Relaxed crystal structures

HfPtGe (Pnma), relaxed in PBEsol:
{"group": "Pnma", "cell": {"a": 6.579, "b": 3.946, "c": 7.637}, "sites": [["Hf", "4c", 0.0295, 0.25, 0.1829], ["Pt", "4c", 0.1437, 0.25, 0.5637], ["Ge", "4c", 0.2506, 0.25, 0.8781]]}

HfPdGe (Pnma), relaxed in r2SCAN:
{"group": "Pnma", "cell": {"a": 6.645, "b": 3.935, "c": 7.693}, "sites": [["Hf", "4c", 0.0316, 0.25, 0.1841], ["Pd", "4c", 0.1406, 0.25, 0.5617], ["Ge", "4c", 0.2492, 0.25, 0.8763]]}

HfNbGe (Pnma), relaxed in r2SCAN:
{"group": "Pnma", "cell": {"a": 7.025, "b": 3.635, "c": 8.554}, "sites": [["Hf", "4c", 0.0491, 0.25, 0.1641], ["Nb", "4c", 0.1299, 0.25, 0.5579], ["Ge", "4c", 0.2483, 0.25, 0.8576]]}
